Relaxed structures from a DFT study of Bi on N's site at the I1 stacking fault on (0001) in InN (P63mc)

They can include metastable forms and reference structures, such as a clean host or a free molecule. Learned potentials proposed many of the starting structures, and made any amorphous part.

A guest at one site (BiIn108N107), relaxed in r2SCAN:
216
Lattice="10.6427 -6.1446 0 0 12.2892 0 -1.7738 1.0241 25.7689" pbc="T T T"
N 5.321 -3.071 2.144
N 7.092 0.001 2.137
N 8.868 3.071 2.144
N 7.095 6.145 2.141
N 1.773 9.216 2.141
N 8.871 -3.077 2.159
N -0.002 0.003 2.155
N 3.55 0.004 2.155
N 1.774 3.071 2.16
N 5.319 3.068 2.155
N 0.005 6.144 2.159
N 3.543 6.144 2.155
In 5.326 -1.026 2.831
In 8.863 -1.021 2.821
In 7.099 2.044 2.831
In 5.325 5.122 2.823
In 8.864 5.118 2.829
In 0 8.199 2.831
In 3.547 8.198 2.829
In 7.09 8.189 2.831
In 1.774 11.26 2.823
In 0.002 2.048 2.85
In 3.546 2.049 2.85
In 1.774 5.117 2.851
N 5.332 -1.03 4.993
N 8.857 -1.017 4.981
N 0 2.048 5.026
N 3.547 2.048 5.026
N 7.105 2.042 4.993
N 1.774 5.12 5.026
N 5.333 5.127 4.983
N 8.858 5.114 4.992
N 0 8.205 4.993
N 3.548 8.205 4.992
N 7.084 8.186 4.993
N 1.774 11.252 4.983
In 5.321 -3.073 5.697
In 8.847 -3.061 5.66
In 3.548 -0.025 5.662
In 7.092 0.001 5.698
In 1.774 3.072 5.719
In 5.342 3.083 5.662
In 8.869 3.072 5.697
In 7.098 6.146 5.697
In -0.021 6.157 5.66
In 3.568 6.157 5.661
In 1.774 9.213 5.698
In -0.001 12.264 5.661
N 8.825 -3.05 7.818
N 3.549 -0.049 7.819
N 5.364 3.095 7.819
N -0.042 6.17 7.818
N 3.589 6.17 7.818
N -0.002 12.24 7.818
N 5.321 -3.073 7.863
N 7.09 0.002 7.865
N 1.773 3.072 7.932
N 8.869 3.072 7.863
N 7.099 6.147 7.864
N 1.774 9.211 7.864
In -0.083 2 8.428
In 3.63 2 8.429
In 1.774 5.216 8.428
In 5.326 -1.031 8.563
In 8.864 -1.022 8.56
In 7.103 2.047 8.563
In 5.326 5.123 8.561
In 8.863 5.113 8.563
In -0.003 8.2 8.562
In 3.551 8.2 8.563
In 7.086 8.191 8.562
In 1.773 11.259 8.561
N -0.09 1.996 10.582
N 3.637 1.996 10.583
N 1.774 5.223 10.582
N 1.774 -1.022 10.733
N 5.323 -1.024 10.728
N 8.871 -1.026 10.733
N 7.096 2.046 10.728
N 5.319 5.119 10.733
N 8.867 5.12 10.728
N 0.001 8.194 10.727
N 3.546 8.194 10.728
N 7.094 8.191 10.727
In 1.773 3.072 10.772
In 5.321 -3.073 11.412
In 8.873 -3.075 11.431
In 0.001 0.004 11.431
In 3.546 0.004 11.431
In 7.092 0.001 11.433
In 5.317 3.07 11.432
In 8.869 3.072 11.412
In 0.004 6.141 11.431
In 3.544 6.141 11.432
In 7.098 6.146 11.433
In 1.774 9.213 11.433
Bi 1.776 3.073 13.458
N 5.32 -3.072 13.578
N 8.731 -3.068 13.611
N 3.61 -0.121 13.612
N 7.063 0.018 13.614
N 5.459 3.077 13.612
N 8.87 3.07 13.578
N 7.127 6.162 13.615
N -0.073 6.258 13.611
N 3.621 6.261 13.612
N 1.774 9.179 13.614
N -0.064 12.167 13.612
In 8.899 -5.103 14.328
In 7.003 -2.014 14.323
In 5.29 1.042 14.329
In 8.794 1.084 14.323
In 7.187 4.13 14.323
In 1.774 7.132 14.328
In 5.397 7.23 14.323
In -0.016 10.144 14.323
In 3.562 10.145 14.323
In 1.772 0.603 14.465
In -0.366 4.304 14.465
In 3.914 4.307 14.466
N 8.871 -5.12 16.503
N 7.08 -2.044 16.498
N 5.319 1.025 16.503
N 8.857 1.033 16.498
N 7.109 4.101 16.499
N 1.773 7.165 16.503
N 5.332 7.178 16.498
N -0.003 10.225 16.498
N 3.549 10.226 16.499
N 1.773 0.945 16.598
N -0.068 4.134 16.597
N 3.615 4.135 16.598
In 1.774 3.072 17.091
In 5.321 -3.073 17.211
In 8.828 -3.089 17.238
In 3.581 -0.028 17.238
In 7.095 -0.001 17.196
In 5.362 3.056 17.238
In 8.869 3.071 17.211
In 7.095 6.144 17.196
In -0.007 6.186 17.237
In 3.554 6.187 17.238
In 1.773 9.216 17.196
In -0.034 12.261 17.238
N 1.773 3.072 19.292
N 5.321 -3.073 19.375
N 8.855 -3.08 19.394
N 3.561 -0.009 19.395
N 7.097 -0.002 19.364
N 5.335 3.064 19.395
N 8.869 3.071 19.375
N 7.093 6.143 19.364
N -0.001 6.16 19.394
N 3.548 6.16 19.395
N 1.773 9.218 19.365
N -0.014 12.28 19.395
In 1.773 1.035 20.021
In 0.009 4.09 20.022
In 3.537 4.09 20.021
In 7.09 -2.043 20.069
In 5.331 1.018 20.075
In 8.861 1.025 20.069
In 7.101 4.101 20.068
In 1.773 7.178 20.074
In 5.328 7.17 20.069
In 8.86 7.163 20.074
In 0.002 10.233 20.069
In 3.545 10.232 20.068
N 7.094 -2.046 22.231
N 1.772 1.029 22.196
N 5.324 1.022 22.236
N 8.866 1.023 22.23
N 0.003 4.094 22.197
N 3.542 4.094 22.196
N 7.097 4.099 22.23
N 1.773 7.169 22.234
N 5.324 7.168 22.232
N 8.867 7.168 22.234
N 0.001 10.238 22.232
N 3.546 10.237 22.23
In 5.322 -3.072 22.913
In 8.875 -3.068 22.901
In 0.006 0.004 22.901
In 3.54 0.003 22.897
In 7.096 -0.001 22.921
In 1.773 3.072 22.896
In 5.314 3.077 22.897
In 8.868 3.07 22.913
In -0.001 6.136 22.901
In 3.547 6.136 22.9
In 7.097 6.145 22.917
In 1.774 9.214 22.917
N 5.323 -3.071 25.075
N 8.872 -3.07 25.069
N 0.002 0.003 25.068
N 3.542 0.001 25.063
N 7.097 -0.002 25.084
N 1.772 3.073 25.064
N 5.317 3.075 25.063
N 8.868 3.069 25.075
N -0.001 6.14 25.069
N 3.545 6.14 25.068
N 7.097 6.145 25.078
N 1.774 9.214 25.078
In 5.317 1.026 25.743
In 5.319 7.168 25.749
In -0.001 10.243 25.749
In 7.099 -2.052 25.761
In 3.548 -2.045 25.751
In -1.772 1.027 25.756
In 1.774 1.028 25.757
In 0.001 4.095 25.761
In 3.544 4.093 25.757
In 7.092 4.094 25.751
In -1.769 7.167 25.761
In 1.771 7.164 25.756

A guest at one site (BiIn108N107), relaxed in r2SCAN:
216
Lattice="10.6427 -6.1446 0 0 12.2892 0 -1.7738 1.0241 25.7689" pbc="T T T"
N 8.857 -3.066 2.137
N 7.105 -0.007 2.124
N 8.88 3.078 2.137
N -0.012 6.149 2.137
N 7.107 6.149 2.137
N 3.547 6.156 2.124
N 1.775 9.202 2.137
N 5.32 9.203 2.137
N -0.011 12.282 2.124
N 3.548 -0.003 2.162
N 1.772 3.072 2.163
N 5.323 3.072 2.162
In 7.095 -4.098 2.84
In 5.341 -1.038 2.804
In 8.869 -1.025 2.843
In -0.021 2.036 2.803
In 3.548 2.047 2.847
In 7.116 2.036 2.804
In 1.772 5.143 2.803
In 5.323 5.143 2.802
In 8.868 5.119 2.843
In 0 8.192 2.84
In 3.548 8.192 2.843
In 1.754 11.251 2.802
N 7.095 -4.098 5.006
N 5.36 -1.052 4.961
N 8.867 -1.024 5.01
N -0.042 2.027 4.961
N 3.548 2.047 5.05
N 7.138 2.027 4.961
N 8.871 5.12 5.011
N 1.77 5.166 4.961
N 5.325 5.166 4.96
N 0 8.192 5.006
N 3.548 8.189 5.011
N 1.735 11.237 4.96
In 3.547 -0.085 5.567
In 1.701 3.113 5.566
In 5.395 3.113 5.566
In 8.86 -3.071 5.703
In 0.004 0.001 5.707
In 7.092 0.001 5.708
In 8.878 3.074 5.703
In -0.007 6.149 5.703
In 3.548 6.139 5.707
In 7.102 6.149 5.703
In 1.772 9.207 5.703
In 5.323 9.207 5.703
N 3.548 -0.095 7.716
N 1.693 3.117 7.715
N 5.403 3.118 7.715
N 8.864 -3.065 7.869
N 0.026 0.013 7.884
N 7.07 0.013 7.884
N 8.875 3.08 7.869
N -0.01 6.143 7.869
N 3.548 6.114 7.884
N 7.106 6.144 7.869
N 1.779 9.206 7.869
N 5.316 9.206 7.869
In 3.548 2.047 7.959
In 7.095 -4.098 8.553
In 1.798 -1.031 8.571
In 5.297 -1.031 8.571
In 8.852 -1.015 8.563
In 0.008 2.07 8.571
In 7.088 2.071 8.572
In 1.758 5.1 8.571
In 5.338 5.101 8.571
In 8.887 5.129 8.563
In 0 8.191 8.553
In 3.548 8.171 8.563
Bi 3.549 2.047 10.649
N 7.095 -4.097 10.716
N 5.367 -1.153 10.747
N 8.824 -0.999 10.735
N -0.135 2.072 10.746
N 7.231 2.072 10.747
N 8.915 5.145 10.735
N 1.686 5.221 10.746
N 5.412 5.224 10.747
N 3.548 8.138 10.735
N 0.001 8.19 10.716
N 1.728 11.133 10.747
In 0.046 0.025 11.432
In 7.05 0.025 11.433
In 3.548 6.09 11.432
In 8.774 -3.025 11.451
In 8.965 3.12 11.451
In -0.089 6.199 11.45
In 7.186 6.201 11.451
In 1.77 9.108 11.451
In 5.326 9.11 11.451
In 3.546 -0.427 11.635
In 1.405 3.282 11.634
In 5.691 3.284 11.635
N 8.844 -3.051 13.632
N 0.016 0.007 13.615
N 7.08 0.007 13.615
N 8.895 3.093 13.633
N 3.548 6.125 13.615
N -0.032 6.154 13.632
N 7.128 6.154 13.633
N 1.781 9.181 13.633
N 5.315 9.182 13.633
N 3.548 -0.091 13.769
N 1.697 3.115 13.768
N 5.4 3.116 13.769
In 8.894 -5.098 14.328
In 7.063 -2.041 14.329
In 1.778 1.025 14.336
In 5.318 1.025 14.335
In 8.845 1.046 14.329
In 3.548 4.09 14.335
In 1.765 7.134 14.328
In 5.331 7.134 14.329
In 0.033 10.248 14.329
In -0.08 4.141 14.421
In 7.176 4.142 14.421
In 3.548 10.146 14.421
N 8.877 -5.114 16.498
N 7.085 -2.047 16.499
N 1.775 1.023 16.506
N 5.321 1.023 16.506
N 8.862 1.03 16.499
N 3.547 4.094 16.506
N 1.771 7.156 16.498
N 5.325 7.156 16.499
N 0.012 10.242 16.499
N -0.025 4.109 16.566
N 7.121 4.11 16.566
N 3.548 10.21 16.566
In 8.849 -3.075 17.213
In 0.004 0.001 17.194
In 3.548 -0.006 17.184
In 7.091 0.001 17.195
In 1.77 3.073 17.185
In 5.325 3.073 17.184
In 8.89 3.07 17.212
In 3.548 6.138 17.194
In -0.009 6.161 17.213
In 7.106 6.162 17.213
In 1.763 9.197 17.213
In 5.333 9.197 17.212
N 8.864 -3.075 19.373
N 0 -0.001 19.36
N 3.547 -0.001 19.354
N 7.096 -0.002 19.361
N 1.773 3.071 19.355
N 5.321 3.071 19.353
N 8.876 3.069 19.372
N -0.001 6.149 19.373
N 3.547 6.143 19.36
N 7.098 6.15 19.374
N 1.769 9.209 19.374
N 5.326 9.21 19.372
In 3.548 -2.048 20.038
In 1.776 1.025 20.042
In 5.318 1.024 20.041
In 0.001 4.094 20.043
In 3.547 4.092 20.042
In 7.094 4.094 20.038
In 8.874 -5.121 20.059
In 7.094 -2.047 20.055
In 8.867 1.022 20.055
In 1.776 7.162 20.059
In 5.319 7.164 20.055
In 0.002 10.244 20.055
N 8.873 -5.121 22.222
N 3.548 -2.047 22.204
N 7.096 -2.05 22.217
N 1.774 1.025 22.209
N 5.319 1.024 22.208
N 8.869 1.022 22.217
N 0.001 4.094 22.21
N 3.546 4.094 22.209
N 7.094 4.093 22.204
N 1.775 7.163 22.222
N 5.318 7.165 22.217
N 0 10.243 22.217
In 8.871 -3.07 22.901
In 0.005 0 22.903
In 3.546 -0.001 22.895
In 7.093 0 22.892
In 1.774 3.071 22.9
In 5.321 3.072 22.895
In 8.868 3.073 22.893
In -0.002 6.14 22.901
In 3.549 6.138 22.903
In 7.095 6.141 22.89
In 1.776 9.217 22.89
In 5.319 9.216 22.893
N 8.87 -3.069 25.067
N 0.004 -0.002 25.069
N 3.545 -0.003 25.063
N 7.096 -0.001 25.052
N 1.774 3.071 25.068
N 5.321 3.074 25.063
N 8.869 3.072 25.055
N -0.003 6.141 25.067
N 3.551 6.14 25.069
N 7.094 6.142 25.051
N 1.775 9.218 25.051
N 5.321 9.216 25.055
In 7.089 -2.045 25.743
In 5.324 1.021 25.733
In 8.863 1.026 25.743
In 7.099 4.099 25.743
In 1.774 7.173 25.733
In 5.328 7.17 25.742
In 8.864 7.165 25.734
In 0.001 10.233 25.743
In 3.547 10.234 25.743
In 1.775 1.024 25.757
In 0.001 4.094 25.758
In 3.547 4.093 25.757

A guest at one site (BiIn108N107), relaxed in r2SCAN:
216
Lattice="10.6427 -6.1446 0 0 12.2892 0 -1.7738 1.0241 25.7689" pbc="T T T"
In 8.871 -3.075 0.017
In 1.781 3.068 -0.001
In 8.869 3.07 0.017
In 0.001 6.142 0.011
In 3.548 6.142 0.017
In 7.096 6.142 0.011
In 0.005 12.282 -0.001
N 5.323 -3.071 2.16
N 8.87 -3.075 2.176
N 3.549 -0.003 2.16
N 7.093 -0.005 2.16
N 1.777 3.07 2.166
N 5.318 3.069 2.16
N 8.869 3.071 2.176
N 0.002 6.142 2.172
N 3.547 6.142 2.176
N 7.096 6.141 2.172
N 1.774 9.218 2.16
N 0.002 12.285 2.166
In 8.868 -1.024 2.85
In 7.092 2.044 2.844
In 5.322 5.115 2.85
In 0.004 8.192 2.85
In 3.548 8.195 2.844
In 7.093 8.191 2.85
In 1.776 -1.026 2.852
In 5.322 -1.026 2.852
In 0.003 2.045 2.851
In 3.549 2.044 2.852
In 1.774 5.117 2.857
In 8.87 5.119 2.857
N 5.326 -1.028 5.017
N 8.87 -1.025 5.011
N 0 2.047 5.018
N 3.55 2.046 5.018
N 7.094 2.045 5.006
N 1.774 5.123 5.022
N 5.321 5.117 5.011
N 8.866 5.117 5.022
N 0.002 8.192 5.011
N 3.549 8.193 5.006
N 7.095 8.19 5.011
N 1.775 11.261 5.018
In 8.864 -3.071 5.697
In 3.551 -0.004 5.697
In 7.101 0.001 5.698
In 1.775 3.072 5.697
In 5.328 3.072 5.699
In 8.868 3.063 5.696
In -0.005 6.147 5.698
In 3.554 6.148 5.696
In 7.089 6.145 5.698
In 1.775 9.209 5.699
In 5.322 9.209 5.698
In -0.001 12.286 5.697
N 8.859 -3.068 7.86
N 3.558 -0.007 7.864
N 7.111 0.003 7.86
N 1.775 3.08 7.864
N 5.333 3.076 7.862
N 8.865 3.054 7.858
N 7.08 6.147 7.86
N -0.011 6.154 7.86
N 3.56 6.154 7.858
N 1.775 9.203 7.862
N 5.326 9.199 7.86
N -0.008 12.282 7.864
In 5.347 -1.04 8.518
In -0.008 2.051 8.525
In 3.557 2.051 8.525
In 1.775 5.147 8.516
In 8.845 5.104 8.516
In 1.775 11.253 8.525
In 8.874 -1.027 8.568
In 7.093 2.042 8.568
In 5.317 5.118 8.568
In -0.002 8.195 8.568
In 3.551 8.195 8.569
In 7.099 8.187 8.568
N 5.378 -1.058 10.671
N 8.886 -1.033 10.736
N -0.002 2.048 10.688
N 3.551 2.047 10.689
N 7.083 2.035 10.737
N 5.306 5.112 10.736
N 8.814 5.086 10.67
N 1.775 5.182 10.67
N -0.002 8.208 10.736
N 3.551 8.208 10.737
N 7.11 8.18 10.736
N 1.775 11.26 10.689
In 3.603 -0.034 11.285
In 1.775 3.134 11.284
In -0.054 12.255 11.284
In 5.338 -3.078 11.428
In 8.883 -3.082 11.437
In 7.107 -0.014 11.428
In 5.309 3.062 11.437
In 8.854 3.067 11.428
In 7.085 6.13 11.427
In 0.006 6.158 11.427
In 3.543 6.158 11.428
In 1.774 9.23 11.437
N 3.621 -0.044 13.441
N 1.775 3.154 13.44
N -0.073 12.245 13.44
N 5.338 -3.071 13.601
N 8.894 -3.089 13.62
N 7.101 -0.018 13.601
N 5.297 3.056 13.62
N 8.854 3.074 13.601
N 7.091 6.127 13.6
N 0.012 6.154 13.6
N 3.537 6.154 13.601
N 1.774 9.243 13.62
In 1.774 1.022 13.75
In 7.117 -2.063 14.313
In 3.564 -2.032 14.302
In 5.315 0.999 14.302
In 8.87 1.022 14.282
In 0.024 4.099 14.302
In 3.524 4.099 14.302
In 7.075 4.082 14.313
In 8.877 7.143 14.302
In 1.774 7.191 14.312
In 5.322 7.166 14.282
In -0.016 10.257 14.302
Bi 1.774 1.021 16.418
N 8.87 1.02 16.444
N 5.321 7.167 16.444
N 7.139 -2.076 16.487
N 5.46 1.002 16.478
N 7.052 4.069 16.487
N -0.05 4.221 16.478
N 3.6 4.223 16.478
N 8.732 7.146 16.478
N 1.774 7.216 16.487
N -0.086 10.129 16.478
N 3.633 10.131 16.478
In 8.916 -3.102 17.18
In 7.193 -0.043 17.186
In 5.275 3.043 17.181
In 8.786 3.006 17.186
In 6.999 6.102 17.186
In -0.012 6.245 17.186
In 3.561 6.246 17.186
In 5.405 9.152 17.186
In 1.774 9.268 17.181
In 3.932 -0.223 17.359
In 1.776 3.513 17.359
In -0.383 12.065 17.358
N 8.875 -3.078 19.359
N 7.111 -0.008 19.362
N 5.316 3.066 19.36
N 8.858 3.06 19.362
N 7.081 6.137 19.361
N -0.002 6.157 19.361
N 3.551 6.157 19.362
N 1.774 9.221 19.36
N 5.334 9.205 19.362
N 3.619 -0.043 19.484
N 1.775 3.151 19.484
N -0.07 12.246 19.484
In 1.774 1.021 19.97
In 7.099 -2.053 20.057
In 5.368 1.04 20.11
In 8.87 1.021 20.076
In -0.038 4.124 20.109
In 3.587 4.124 20.11
In 7.093 4.092 20.056
In 1.774 7.169 20.056
In 5.322 7.166 20.076
In 8.824 7.184 20.109
In -0.006 10.19 20.11
In 3.555 10.19 20.109
N 7.095 -2.05 22.226
N 1.774 1.022 22.166
N 8.87 1.021 22.238
N 7.097 4.095 22.225
N 1.774 7.164 22.225
N 5.322 7.166 22.238
N 5.338 1.03 22.264
N -0.015 4.103 22.264
N 3.563 4.103 22.265
N 8.853 7.175 22.264
N 0 10.22 22.265
N 3.549 10.22 22.264
In 5.332 -3.078 22.934
In 8.86 -3.069 22.945
In 0.008 0.003 22.89
In 3.54 0.002 22.888
In 7.103 -0.01 22.934
In 1.774 3.06 22.89
In 5.332 3.076 22.944
In 8.86 3.067 22.934
In 7.089 6.135 22.934
In 0.003 6.151 22.934
In 3.546 6.152 22.934
In 1.774 9.202 22.943
N 5.327 -3.076 25.095
N 8.868 -3.074 25.103
N 0.003 0 25.064
N 3.544 0 25.062
N 7.099 -0.006 25.095
N 1.773 3.066 25.064
N 5.325 3.071 25.102
N 8.865 3.069 25.095
N 0.002 6.145 25.095
N 3.547 6.147 25.095
N 7.094 6.139 25.095
N 1.774 9.212 25.102
In 3.55 -2.044 25.763
In 1.774 1.022 25.762
In 5.317 1.017 25.763
In 3.541 4.092 25.764
In -0.001 10.246 25.764

A guest at one site (BiIn108N107), relaxed in r2SCAN:
216
Lattice="10.6427 -6.1446 0 0 12.2892 0 -1.7738 1.0241 25.7689" pbc="T T T"
N 5.321 -3.072 2.14
N 8.823 -3.05 2.091
N 3.552 -0.05 2.092
N 7.096 0 2.143
N 5.367 3.094 2.092
N 8.869 3.072 2.14
N 7.095 6.144 2.142
N -0.042 6.173 2.091
N 3.589 6.173 2.092
N 1.774 9.218 2.142
N -0.004 12.239 2.092
N 1.774 3.072 2.189
In -0.079 2.002 2.691
In 3.627 2.003 2.692
In 1.774 5.212 2.691
In 1.774 -1.022 2.84
In 5.329 -1.03 2.838
In 8.871 -1.025 2.84
In 7.105 2.045 2.838
In 5.32 5.12 2.84
In 8.861 5.114 2.838
In -0.001 8.203 2.838
In 3.549 8.203 2.838
In 7.086 8.189 2.838
N -0.085 1.999 4.839
N 3.632 1.999 4.84
N 1.774 5.219 4.839
N 1.774 -0.999 5.015
N 5.333 -1.023 5.004
N 8.891 -1.037 5.015
N 7.1 2.038 5.004
N 5.3 5.108 5.015
N 8.858 5.121 5.004
N 0.007 8.202 5.004
N 3.541 8.202 5.004
N 7.09 8.182 5.004
In 1.773 3.072 5.052
In 5.321 -3.072 5.684
In 8.878 -3.094 5.702
In -0.014 0.018 5.702
In 3.561 0.018 5.702
In 7.112 -0.01 5.706
In 5.313 3.051 5.702
In 8.869 3.072 5.684
In 0.023 6.147 5.701
In 3.525 6.147 5.702
In 7.078 6.135 5.706
In 1.774 9.236 5.706
Bi 1.773 3.072 7.737
N 5.321 -3.071 7.845
N 8.87 3.071 7.845
N 8.734 -3.091 7.876
N 3.63 -0.106 7.877
N 7.137 -0.024 7.881
N 5.457 3.054 7.877
N 7.054 6.12 7.881
N -0.05 6.269 7.876
N 3.6 6.271 7.877
N 1.774 9.265 7.881
N -0.083 12.181 7.877
In 5.402 -1.084 8.583
In 8.913 -1.05 8.578
In 1.774 -0.973 8.578
In 7.189 2.008 8.584
In 5.278 5.095 8.578
In 8.788 5.059 8.583
In 7.002 8.153 8.583
In -0.011 8.292 8.583
In 3.56 8.294 8.583
In -0.364 1.838 8.745
In 3.912 1.84 8.746
In 1.776 5.54 8.746
N 1.774 -1.016 10.758
N 5.334 -1.034 10.759
N 8.877 -1.028 10.758
N 7.11 2.042 10.759
N 5.315 5.116 10.758
N 8.857 5.11 10.759
N -0.002 8.208 10.758
N 3.55 8.209 10.759
N 7.081 8.187 10.758
N -0.067 2.009 10.87
N 3.615 2.01 10.87
N 1.775 5.198 10.87
In 1.774 3.072 11.371
In 5.322 -3.072 11.475
In 8.827 -3.058 11.505
In 3.557 -0.044 11.506
In 7.1 -0.003 11.454
In 5.365 3.087 11.506
In 8.87 3.072 11.475
In 7.091 6.142 11.455
In -0.033 6.174 11.505
In 3.582 6.174 11.505
In 1.774 9.222 11.455
In -0.009 12.245 11.505
N 5.322 -3.073 13.645
N 7.091 0.002 13.629
N 1.774 3.072 13.577
N 8.87 3.072 13.645
N 7.1 6.148 13.63
N 1.774 9.211 13.63
N 8.854 -3.063 13.667
N 3.548 -0.017 13.667
N 5.337 3.081 13.668
N -0.015 6.153 13.666
N 3.563 6.153 13.667
N 0 12.271 13.667
In 8.871 -5.119 14.333
In 7.085 -2.036 14.348
In 1.774 1.036 14.316
In 5.321 1.025 14.333
In 8.854 1.027 14.348
In 0.011 4.09 14.317
In 3.537 4.09 14.316
In 7.107 4.108 14.347
In 1.774 7.166 14.333
In 5.337 7.172 14.348
In 0.005 10.226 14.348
In 3.543 10.225 14.347
N 8.871 -5.119 16.497
N 7.093 -2.044 16.508
N 1.773 1.03 16.484
N 5.322 1.024 16.498
N 8.864 1.024 16.508
N 0.004 4.094 16.485
N 3.542 4.094 16.484
N 7.1 4.101 16.507
N 1.773 7.167 16.497
N 5.327 7.169 16.509
N 0.002 10.236 16.509
N 3.546 10.235 16.507
In 5.323 -3.071 17.191
In 8.873 -3.069 17.178
In 0.004 0.003 17.177
In 3.543 0.001 17.173
In 7.092 0.002 17.195
In 1.773 3.073 17.183
In 5.318 3.076 17.173
In 8.869 3.071 17.191
In 0 6.14 17.178
In 3.547 6.14 17.177
In 7.102 6.148 17.191
In 1.775 9.21 17.191
N 8.872 -3.07 19.345
N 0.002 0.003 19.344
N 3.544 0.001 19.338
N 1.773 3.073 19.348
N 5.319 3.075 19.338
N 0 6.141 19.345
N 3.546 6.142 19.344
N 5.323 -3.07 19.352
N 7.096 0 19.357
N 8.869 3.07 19.352
N 7.099 6.146 19.352
N 1.775 9.213 19.352
In 8.871 -5.117 20.033
In 7.099 -2.051 20.036
In 3.548 -2.046 20.026
In 1.775 1.026 20.032
In 5.317 1.027 20.021
In 8.873 1.023 20.036
In 0 4.096 20.038
In 3.547 4.095 20.032
In 7.093 4.095 20.026
In 1.772 7.165 20.033
In 5.321 7.168 20.024
In 0.001 10.242 20.024
N 8.867 -5.118 22.2
N 7.097 -2.052 22.202
N 3.548 -2.047 22.188
N 1.777 1.026 22.199
N 5.319 1.026 22.182
N 8.873 1.025 22.202
N 0 4.096 22.205
N 3.547 4.093 22.199
N 7.094 4.096 22.188
N 1.771 7.169 22.2
N 5.322 7.169 22.184
N 0 10.24 22.184
In 8.87 -3.072 22.893
In 3.554 -0.002 22.876
In 7.09 0.003 22.865
In 1.774 3.072 22.891
In 5.327 3.068 22.876
In 8.87 3.079 22.875
In 0.001 6.143 22.893
In 3.552 6.147 22.867
In 7.09 6.142 22.874
In 1.773 9.223 22.874
In 5.316 9.213 22.875
In 0.001 12.284 22.867
N 3.56 -0.006 25.038
N 7.084 0.007 25.024
N 5.333 3.065 25.038
N 8.87 3.087 25.037
N 7.083 6.138 25.037
N 3.559 6.151 25.026
N 1.774 9.231 25.037
N 5.309 9.209 25.037
N 0.001 12.276 25.026
N 8.867 -3.073 25.067
N 1.776 3.071 25.066
N 0 6.147 25.067
In 3.548 -2.048 25.743
In 7.072 -2.036 25.703
In 1.775 0.999 25.704
In 5.32 1.025 25.745
In 8.847 1.038 25.703
In 3.57 4.108 25.704
In 7.095 4.097 25.743
In 8.868 7.143 25.703
In 1.796 7.183 25.704
In 5.323 7.169 25.744
In 0 10.239 25.744
In 0 4.096 25.752
